Relaxed structures from a DFT study of perovskite PbTiO3; (001) film at -1% biaxial strain

They can include metastable forms, forms that only their symmetry keeps from distorting, and reference structures, such as a clean host or a free molecule. Many lattices were held, and may come from another functional. Learned potentials proposed many of the starting structures, and made any amorphous part.

A crystal, started in the perovskite structure (PbTiO3), relaxed in PBEsol while clamped as a (001) film:
{"group": "Pm", "cell": {"a": 3.951, "b": 3.951, "c": 4.007, "beta": 90.84}, "sites": [["O", "1a", 0.486, 0, 0.5337], ["O", "1b", 0.4871, 0.5, 0.0253], ["O", "1b", 0.9904, 0.5, 0.534], ["Pb", "1a", 0.0278, 0, 0.9393], ["Ti", "1b", 0.5155, 0.5, 0.4738]]}

A crystal, started in the perovskite structure (PbTiO3), relaxed in PBEsol while clamped as a (001) film:
{"group": "Cm", "cell": {"a": 5.587, "b": 5.587, "c": 3.962, "beta": 90.81}, "sites": [["O", "2a", 0.4838, 0, 0.0176], ["O", "4b", 0.2361, 0.2473, 0.5251], ["Pb", "2a", 0.0316, 0, 0.9578], ["Ti", "2a", 0.0172, 0.5, 0.4805]]}

A crystal, started in the perovskite structure (PbTiO3), relaxed in r2SCAN+rVV10 while clamped as a (001) film:
{"group": "Cm", "cell": {"a": 5.581, "b": 5.581, "c": 4.036, "beta": 90.65}, "sites": [["O", "2a", 0.4933, 0, 0.0282], ["O", "4b", 0.2432, 0.2487, 0.5358], ["Pb", "2a", 0.0156, 0, 0.9355], ["Ti", "2a", 0.0094, 0.5, 0.471]]}

A crystal, started in the perovskite structure (PbTiO3), relaxed in r2SCAN+rVV10 while clamped as a (001) film:
{"group": "P4mm", "cell": {"a": 3.946, "c": 4.056}, "sites": [["O", "1a", 0, 0, 0.0313], ["O", "2c", 0, 0.5, 0.5387], ["Pb", "1b", 0.5, 0.5, 0.9287], ["Ti", "1a", 0, 0, 0.4687]]}

A crystal, started in the perovskite structure (PbTiO3), relaxed in LDA while clamped as a (001) film:
{"group": "P4mm", "cell": {"a": 3.884, "c": 4.008}, "sites": [["O", "1a", 0, 0, 0.0255], ["O", "2c", 0, 0.5, 0.5371], ["Pb", "1b", 0.5, 0.5, 0.9359], ["Ti", "1a", 0, 0, 0.4707]]}
